Relaxed structures: P-4m2 AlInAs2(100) [zincblende (110)] on Fm-3m PbS(100)

3 cells of AlInAs2(100) on 4 of PbS(100), with [001] along [001]; the film is strained by +0.8% and −4.3% in the plane and +0.8% along its normal. The learned potential PET-MAD placed the film on the substrate, for up to three pairs of terminations. DFT then relaxed up to 6 Å on each side of the interface, with the rest of the substrate held and the rest of the film rigid, and the same atoms of each slab alone.

The interface (18 Al, 36 As, 18 In, 32 Pb and 32 S atoms), relaxed in r2SCAN+rVV10:
136
Lattice="4.2033 4.2033 0 -8.4066 8.4066 0 0 0 60.48" pbc="T T F"
Pb -2.097 2.104 6.723
Pb -6.301 6.307 6.723
Pb -2.097 6.307 6.723
Pb -6.3 10.511 6.723
S 0.006 0.008 6.769
S -4.197 4.211 6.769
S 0.006 4.211 6.769
S -4.197 8.414 6.769
S -2.096 2.099 9.5
Pb -4.201 4.201 9.544
Pb 0.003 4.201 9.544
S -6.3 6.302 9.5
S -2.096 6.302 9.5
Pb -8.404 8.404 9.544
Pb -4.201 8.404 9.544
S -6.3 10.505 9.5
S 0 0 12.653
Pb -2.102 2.102 12.653
Pb 2.102 2.102 12.653
S -4.203 4.203 12.653
S 0 4.203 12.653
Pb -6.305 6.305 12.653
Pb -2.102 6.305 12.653
S -4.203 8.407 12.653
Pb 0 0 15.625
S -2.102 2.102 15.625
S 2.102 2.102 15.625
Pb -4.203 4.203 15.625
Pb 0 4.203 15.625
S -6.305 6.305 15.625
S -2.102 6.305 15.625
Pb -4.203 8.407 15.625
S 0 0 18.597
Pb -2.102 2.102 18.597
Pb 2.102 2.102 18.597
S -4.203 4.203 18.597
S 0 4.203 18.597
Pb -6.305 6.305 18.597
Pb -2.102 6.305 18.597
S -4.203 8.407 18.597
Pb 0 0 21.57
S -2.102 2.102 21.57
S 2.102 2.102 21.57
Pb -4.203 4.203 21.57
Pb 0 4.203 21.57
S -6.305 6.305 21.57
S -2.102 6.305 21.57
Pb -4.203 8.407 21.57
Pb -2.214 10.555 24.427
S -4.201 12.553 24.405
Pb -2.029 6.325 24.468
S -4.091 8.472 24.472
Pb -2.037 2.064 24.569
S -4.185 4.216 24.634
Pb -6.396 10.376 24.572
S 0.032 4.27 24.668
S -1.959 2.332 27.308
S -6.577 9.693 27.265
Pb -4.454 8.005 27.528
Pb 0.169 4.034 27.597
Pb -3.824 4.245 27.57
S -1.367 6.469 28.148
Pb 4.082 4.191 28.565
S -3.198 9.976 28.886
As -1.328 3.818 30.424
As -4.154 6.708 30.356
Al -1.775 6.223 30.46
As -6.812 9.508 30.591
Al -4.324 9.115 30.695
Al 0.84 3.29 31.22
In -5.112 5.675 32.544
As -0.762 7.274 32.532
In -2.394 2.88 32.64
In -7.856 8.419 32.729
As 2.164 4.513 32.804
As -3.486 10.06 32.775
As -1.248 3.958 34.744
Al -1.619 6.375 34.714
As -4.034 6.707 34.722
Al 1.149 3.541 34.822
Al -4.425 9.104 34.813
As -6.812 9.562 34.812
In -2.325 2.845 36.859
As 2.103 4.472 36.859
In -5.127 5.647 36.859
As -0.699 7.274 36.859
In -7.929 8.45 36.859
As -3.502 10.076 36.859
Al 1.178 3.54 38.947
As -1.216 3.945 38.946
Al -1.624 6.342 38.947
As -4.019 6.747 38.946
Al -4.426 9.144 38.947
As -6.821 9.549 38.946
In -2.325 2.845 41.034
As 2.103 4.472 41.034
In -5.127 5.647 41.034
As -0.699 7.274 41.034
In -7.929 8.45 41.034
As -3.502 10.076 41.034
Al 1.178 3.54 43.122
As -1.216 3.945 43.121
Al -1.624 6.342 43.122
As -4.019 6.747 43.121
Al -4.426 9.144 43.122
As -6.821 9.549 43.121
In -2.325 2.845 45.209
As 2.103 4.472 45.209
In -5.127 5.647 45.209
As -0.699 7.274 45.209
In -7.929 8.45 45.209
As -3.502 10.076 45.209
Al 1.178 3.54 47.297
As -1.216 3.945 47.296
Al -1.624 6.342 47.297
As -4.019 6.747 47.296
Al -4.426 9.144 47.297
As -6.821 9.549 47.296
In -2.331 2.827 49.354
As 2.086 4.441 49.399
In -5.133 5.629 49.354
As -0.716 7.244 49.399
In -7.935 8.431 49.354
As -3.518 10.046 49.399
Al 1.187 3.533 51.543
As -1.213 3.935 51.457
Al -1.615 6.335 51.543
As -4.016 6.737 51.457
Al -4.418 9.137 51.543
As -6.818 9.54 51.457
In 1.567 6.723 53.063
In -1.236 9.526 53.063
In -4.038 12.328 53.063
As 1.946 4.298 53.749
As -0.857 7.1 53.749
As -3.659 9.902 53.749

The strained slab of P-4m2 AlInAs2(100) [zincblende (110)] alone (18 Al, 36 As and 18 In atoms), relaxed in r2SCAN+rVV10:
72
Lattice="4.2033 4.2033 0 -8.4066 8.4066 0 0 0 38.4" pbc="T T F"
As -1.317 3.843 7.461
As -4.119 6.645 7.461
As -6.921 9.447 7.461
Al 0.879 3.237 8.261
Al -1.923 6.04 8.262
Al -4.725 8.841 8.261
In -2.296 2.863 9.721
In -5.098 5.665 9.721
In -7.901 8.467 9.72
As 2.126 4.482 9.927
As -0.676 7.285 9.927
As -3.479 10.087 9.927
As -1.242 3.92 11.911
As -4.044 6.722 11.911
As -6.847 9.524 11.911
Al 1.165 3.524 11.986
Al -1.638 6.326 11.986
Al -4.44 9.128 11.986
In -2.325 2.84 14.038
As 2.103 4.467 14.038
In -5.127 5.642 14.038
As -0.7 7.269 14.038
In -7.929 8.445 14.038
As -3.502 10.072 14.038
Al 1.178 3.535 16.126
As -1.216 3.94 16.125
Al -1.624 6.337 16.126
As -4.019 6.742 16.125
Al -4.426 9.139 16.126
As -6.821 9.544 16.125
In -2.325 2.84 18.213
As 2.103 4.467 18.213
In -5.127 5.642 18.213
As -0.7 7.269 18.213
In -7.929 8.445 18.213
As -3.502 10.072 18.213
Al 1.178 3.535 20.301
As -1.216 3.94 20.3
Al -1.624 6.337 20.301
As -4.019 6.742 20.3
Al -4.426 9.139 20.301
As -6.821 9.544 20.3
In -2.325 2.84 22.388
As 2.103 4.467 22.388
In -5.127 5.642 22.388
As -0.7 7.269 22.388
In -7.929 8.445 22.388
As -3.502 10.072 22.388
Al 1.178 3.535 24.476
As -1.216 3.94 24.475
Al -1.624 6.337 24.476
As -4.019 6.742 24.475
Al -4.426 9.139 24.476
As -6.821 9.544 24.475
In -2.331 2.822 26.533
In -5.133 5.624 26.533
In -7.935 8.426 26.533
As 2.086 4.436 26.578
As -0.716 7.239 26.578
As -3.518 10.041 26.578
As -1.213 3.93 28.636
As -4.016 6.732 28.636
As -6.818 9.534 28.636
Al 1.187 3.528 28.722
Al -1.615 6.33 28.722
Al -4.418 9.132 28.722
In 1.567 6.718 30.241
In -1.236 9.521 30.241
In -4.038 12.323 30.241
As 1.946 4.293 30.928
As -0.857 7.095 30.928
As -3.659 9.898 30.928

The interface (18 Al, 36 As, 18 In, 32 Pb and 32 S atoms), relaxed in r2SCAN+rVV10:
136
Lattice="4.2033 4.2033 0 -8.4066 8.4066 0 0 0 60.48" pbc="T T F"
S 0.006 0.008 6.73
Pb -2.097 2.104 6.683
S -4.197 4.211 6.73
S 0.006 4.211 6.73
Pb -6.301 6.307 6.683
Pb -2.097 6.307 6.683
S -4.197 8.414 6.73
Pb -6.3 10.511 6.683
S -2.096 2.099 9.461
Pb -4.201 4.201 9.504
Pb 0.003 4.201 9.504
S -6.3 6.302 9.461
S -2.096 6.302 9.461
Pb -8.404 8.404 9.504
Pb -4.201 8.404 9.504
S -6.3 10.505 9.461
S 0 0 12.614
Pb -2.102 2.102 12.614
Pb 2.102 2.102 12.614
S -4.203 4.203 12.614
S 0 4.203 12.614
Pb -6.305 6.305 12.614
Pb -2.102 6.305 12.614
S -4.203 8.407 12.614
Pb 0 0 15.586
S -2.102 2.102 15.586
S 2.102 2.102 15.586
Pb -4.203 4.203 15.586
Pb 0 4.203 15.586
S -6.305 6.305 15.586
S -2.102 6.305 15.586
Pb -4.203 8.407 15.586
S 0 0 18.558
Pb -2.102 2.102 18.558
Pb 2.102 2.102 18.558
S -4.203 4.203 18.558
S 0 4.203 18.558
Pb -6.305 6.305 18.558
Pb -2.102 6.305 18.558
S -4.203 8.407 18.558
Pb 0 0 21.53
S -2.102 2.102 21.53
S 2.102 2.102 21.53
Pb -4.203 4.203 21.53
Pb 0 4.203 21.53
S -6.305 6.305 21.53
S -2.102 6.305 21.53
Pb -4.203 8.407 21.53
Pb 2.091 6.292 24.501
S -4.21 8.396 24.497
Pb -2.13 6.297 24.576
Pb -6.31 10.479 24.578
Pb -2.106 10.504 24.593
S -0.017 4.184 24.666
S 4.14 4.18 24.677
S -0.021 8.338 24.678
S -2.195 6.252 27.292
S -6.344 10.408 27.292
S -6.286 6.312 27.432
Pb -4.192 4.291 27.465
Pb -8.317 8.423 27.466
Pb -4.199 8.414 27.47
Pb -0.002 4.214 27.612
S -1.978 2.208 27.932
As 1.895 3.341 30.399
As -0.825 6.059 30.402
In 1.761 5.928 30.515
As -3.68 8.892 30.491
In -1.209 8.501 30.974
In -4.07 11.364 30.975
As -1.261 2.901 32.539
Al 1.146 2.583 32.59
Al -1.584 5.306 32.592
As -4.017 5.686 32.628
Al -4.503 8.067 32.634
As -6.883 8.556 32.628
As 2.045 3.43 34.724
In 1.853 6.018 34.664
As -0.735 6.209 34.723
In -0.969 8.785 34.719
As -3.554 9.018 34.71
In -3.786 11.604 34.718
Al 1.126 2.489 36.794
As -1.269 2.894 36.793
Al -1.676 5.291 36.794
As -4.071 5.696 36.793
Al -4.478 8.093 36.794
As -6.873 8.498 36.793
As 2.051 3.421 38.881
In 1.826 5.997 38.881
As -0.752 6.223 38.881
In -0.976 8.8 38.881
As -3.554 9.025 38.881
In -3.778 11.602 38.881
Al 1.126 2.489 40.969
As -1.269 2.894 40.968
Al -1.676 5.291 40.969
As -4.071 5.696 40.968
Al -4.478 8.093 40.969
As -6.873 8.498 40.968
As 2.051 3.421 43.056
In 1.826 5.997 43.056
As -0.752 6.223 43.056
In -0.976 8.8 43.056
As -3.554 9.025 43.056
In -3.778 11.602 43.056
Al 1.126 2.489 45.144
As -1.269 2.894 45.143
Al -1.676 5.291 45.144
As -4.071 5.696 45.143
Al -4.478 8.093 45.144
As -6.873 8.498 45.143
As 2.051 3.421 47.23
In 1.826 5.997 47.23
As -0.752 6.223 47.23
In -0.976 8.8 47.23
As -3.554 9.025 47.23
In -3.778 11.602 47.23
Al 1.111 2.475 49.285
As -1.291 2.875 49.349
Al -1.691 5.277 49.285
As -4.093 5.677 49.349
Al -4.493 8.079 49.285
As -6.895 8.479 49.349
As 2.072 3.427 51.337
As -0.731 6.229 51.337
As -3.533 9.031 51.337
In 1.859 6.014 51.541
In -0.943 8.817 51.541
In -3.746 11.619 51.541
Al 0.833 2.195 53.015
Al -1.97 4.997 53.015
Al -4.772 7.799 53.015
As -1.364 2.798 53.794
As -4.166 5.6 53.794
As -6.968 8.403 53.794

The strained slab of P-4m2 AlInAs2(100) [zincblende (110)] alone (18 Al, 36 As and 18 In atoms), relaxed in r2SCAN+rVV10:
72
Lattice="4.2033 4.2033 0 -8.4066 8.4066 0 0 0 38.4" pbc="T T F"
As 1.887 3.248 7.473
As -0.917 6.05 7.473
As -3.718 8.852 7.475
In 1.507 5.675 8.159
In -1.294 8.475 8.157
In -4.097 11.277 8.158
Al 1.128 2.482 9.681
Al -1.675 5.285 9.68
Al -4.477 8.086 9.681
As -1.273 2.884 9.764
As -4.076 5.686 9.764
As -6.878 8.488 9.764
As 2.027 3.39 11.825
As -0.775 6.192 11.825
As -3.577 8.995 11.825
In 1.814 5.98 11.868
In -0.989 8.781 11.868
In -3.791 11.584 11.868
Al 1.119 2.489 13.927
As -1.276 2.894 13.926
Al -1.683 5.292 13.927
As -4.078 5.697 13.926
Al -4.485 8.094 13.927
As -6.88 8.499 13.926
As 2.044 3.421 16.014
In 1.819 5.998 16.014
As -0.759 6.224 16.014
In -0.983 8.8 16.014
As -3.561 9.026 16.014
In -3.785 11.602 16.014
Al 1.119 2.489 18.102
As -1.276 2.894 18.101
Al -1.683 5.292 18.102
As -4.078 5.697 18.101
Al -4.485 8.094 18.102
As -6.88 8.499 18.101
As 2.044 3.421 20.189
In 1.819 5.998 20.189
As -0.759 6.224 20.189
In -0.983 8.8 20.189
As -3.561 9.026 20.189
In -3.785 11.602 20.189
Al 1.119 2.489 22.277
As -1.276 2.894 22.276
Al -1.683 5.292 22.277
As -4.078 5.697 22.276
Al -4.485 8.094 22.277
As -6.88 8.499 22.276
As 2.044 3.421 24.363
In 1.819 5.998 24.363
As -0.759 6.224 24.363
In -0.983 8.8 24.363
As -3.561 9.026 24.363
In -3.785 11.602 24.363
Al 1.104 2.475 26.418
Al -1.698 5.278 26.418
Al -4.5 8.08 26.418
As -1.298 2.875 26.482
As -4.1 5.677 26.482
As -6.902 8.48 26.482
As 2.065 3.428 28.471
As -0.738 6.23 28.471
As -3.54 9.032 28.471
In 1.852 6.015 28.674
In -0.95 8.817 28.674
In -3.753 11.619 28.674
Al 0.826 2.196 30.148
Al -1.977 4.998 30.148
Al -4.779 7.8 30.148
As -1.371 2.799 30.927
As -4.173 5.601 30.927
As -6.975 8.403 30.927
